Relaxed structures: TiCu6Al6

One point defect at a time was put into TiCu6Al6: Al-on-Cu antisite (site 2 of 2); Ti-on-Cu antisite (site 2 of 2); C interstitial. The perfect cell has 26 atoms. Its lattice was held, and the atoms relaxed.

A neutral Al-on-Cu antisite (site 2 of 2) in TiCu6Al6 (C2/m), 26-atom cell, relaxed in r2SCAN:
26
Lattice="-2.4842 4.1877 -4.2247 2.4842 -4.1877 -4.2247 -7.4527 -4.1877 4.2247" pbc="T T T"
Cu -3.714 -2.09 -6.306
Al -0.069 -0.068 -5.552
Ti -7.45 -4.16 -4.193
Cu -0.003 -2.19 -4.221
Cu -4.998 -2.128 -4.203
Al -2.482 -1.337 -4.212
Al -2.487 1.337 -4.237
Al -0.005 -0.009 -2.855
Al -4.9 0.068 -2.898
Al -4.926 -4.245 -2.805
Al -0.007 -4.187 -2.75
Cu -8.67 -2.091 -2.13
Al -6.211 -2.094 -2.112
Cu -3.751 -2.097 -2.095
Cu -1.242 -2.094 -2.112
Cu -3.726 2.094 -2.112
Cu -1.255 2.09 -2.143
Al -2.477 0 -1.475
Al -2.48 -4.179 -1.37
Al -7.495 0.057 -1.42
Al -5.045 -5.488 -0.085
Cu -7.423 -2.06 -0.022
Cu -2.481 -1.997 -0.003
Ti -4.971 -0.028 -0.031
Al -4.892 -2.888 0.085
Cu -6.211 -2.094 2.112

A neutral Al-on-Cu antisite (site 2 of 2) in TiCu6Al6 (C2/m), 26-atom cell, relaxed in PBEsol:
26
Lattice="-2.483 4.1745 -4.2191 2.483 -4.1745 -4.2191 -7.4488 -4.1745 4.2191" pbc="T T T"
Cu -3.711 -2.084 -6.297
Al -0.072 -0.069 -5.551
Ti -7.446 -4.146 -4.186
Cu -0.003 -2.176 -4.215
Cu -4.995 -2.112 -4.197
Al -2.481 -1.34 -4.206
Al -2.485 1.34 -4.232
Al -4.894 0.069 -2.887
Al -4.922 -4.233 -2.814
Al -0.008 -4.174 -2.761
Al -0.005 -0.009 -2.841
Cu -8.666 -2.084 -2.128
Al -6.207 -2.087 -2.11
Cu -3.749 -2.09 -2.091
Cu -1.241 -2.087 -2.11
Cu -3.724 2.087 -2.11
Cu -1.255 2.084 -2.141
Al -2.475 0 -1.458
Al -2.478 -4.166 -1.379
Al -7.493 0.058 -1.405
Al -5.042 -5.475 -0.087
Cu -7.42 -2.063 -0.022
Cu -2.48 -1.999 -0.004
Ti -4.969 -0.029 -0.033
Al -4.89 -2.874 0.087
Cu -6.207 -2.087 2.11

A neutral Ti-on-Cu antisite (site 2 of 2) in TiCu6Al6 (C2/m), 26-atom cell, relaxed in r2SCAN:
26
Lattice="-2.4842 4.1877 -4.2247 2.4842 -4.1877 -4.2247 -7.4527 -4.1877 4.2247" pbc="T T T"
Al -0.075 -0.059 -5.546
Ti -7.427 -4.156 -4.162
Cu -4.936 -2.16 -4.231
Cu -0.018 -2.167 -4.223
Al -2.472 -1.33 -4.243
Al -2.497 1.33 -4.206
Al -4.894 0.059 -2.903
Al 0.002 -4.187 -2.789
Al -0.053 0.005 -2.842
Al -4.929 -4.254 -2.725
Cu -1.227 -6.25 -2.116
Ti -6.211 -2.094 -2.112
Cu -3.687 -2.109 -2.121
Cu -1.242 -2.094 -2.112
Cu 1.203 -2.079 -2.104
Cu -3.726 2.094 -2.112
Cu -1.257 2.062 -2.109
Al -7.493 0.066 -1.499
Al -2.431 -4.192 -1.383
Al -2.487 -0.001 -1.435
Al -5.05 -5.52 -0.064
Ti -4.994 -0.031 -0.063
Cu -7.485 -2.028 0.007
Cu -2.466 -2.021 -0.002
Al -4.887 -2.855 0.064
Cu -6.211 -2.094 2.112

A neutral Ti-on-Cu antisite (site 2 of 2) in TiCu6Al6 (C2/m), 26-atom cell, relaxed in PBEsol:
26
Lattice="-2.483 4.1745 -4.2191 2.483 -4.1745 -4.2191 -7.4488 -4.1745 4.2191" pbc="T T T"
Al -0.068 -0.055 -5.548
Ti -7.421 -4.142 -4.155
Cu -4.933 -2.148 -4.226
Cu -0.016 -2.149 -4.217
Al -2.47 -1.334 -4.237
Al -2.496 1.334 -4.201
Al -4.898 0.055 -2.891
Al 0.001 -4.174 -2.799
Al -0.05 0.004 -2.827
Al -4.929 -4.237 -2.733
Cu -1.227 -6.23 -2.115
Ti -6.207 -2.087 -2.11
Cu -3.687 -2.099 -2.119
Cu -1.241 -2.087 -2.11
Cu 1.204 -2.075 -2.1
Cu -3.724 2.087 -2.11
Cu -1.256 2.056 -2.104
Al -7.485 0.062 -1.486
Al -2.433 -4.179 -1.392
Al -2.484 -0.001 -1.42
Al -5.038 -5.511 -0.058
Ti -4.994 -0.032 -0.064
Cu -7.482 -2.027 0.007
Cu -2.467 -2.025 -0.002
Al -4.894 -2.838 0.058
Cu -6.207 -2.087 2.11

A neutral C interstitial in TiCu6Al6 (C2/m), 26-atom cell, relaxed in r2SCAN:
{"group": "C2/m", "cell": {"a": 9.738, "b": 8.449, "c": 9.738, "beta": 118.65}, "sites": [["Al", "4g", 0, 0.226, 0], ["Al", "4h", 0, 0.3269, 0.5], ["Al", "4i", 0.0781, 0, 0.4185], ["Al", "4i", 0.0836, 0.5, 0.9175], ["Al", "8j", 0.2445, 0.1589, 0.7442], ["C", "2a", 0, 0, 0], ["Cu", "4e", 0.25, 0.25, 0], ["Cu", "4f", 0.25, 0.25, 0.5], ["Cu", "4i", 0.1186, 0, 0.8743], ["Cu", "4i", 0.1256, 0.5, 0.3853], ["Cu", "8j", 0.0019, 0.2565, 0.7466], ["Ti", "4i", 0.2123, 0, 0.2147]]}

A neutral C interstitial in TiCu6Al6 (C2/m), 26-atom cell, relaxed in PBEsol:
{"group": "C2/m", "cell": {"a": 9.714, "b": 8.438, "c": 9.714, "beta": 118.51}, "sites": [["Al", "4g", 0, 0.2266, 0], ["Al", "4h", 0, 0.3296, 0.5], ["Al", "4i", 0.0784, 0, 0.418], ["Al", "4i", 0.0845, 0.5, 0.9166], ["Al", "8j", 0.2439, 0.1599, 0.744], ["C", "2a", 0, 0, 0], ["Cu", "4e", 0.25, 0.25, 0], ["Cu", "4f", 0.25, 0.25, 0.5], ["Cu", "4i", 0.1182, 0, 0.8747], ["Cu", "4i", 0.1265, 0.5, 0.3843], ["Cu", "8j", 0.0013, 0.2559, 0.7462], ["Ti", "4i", 0.2109, 0, 0.2134]]}
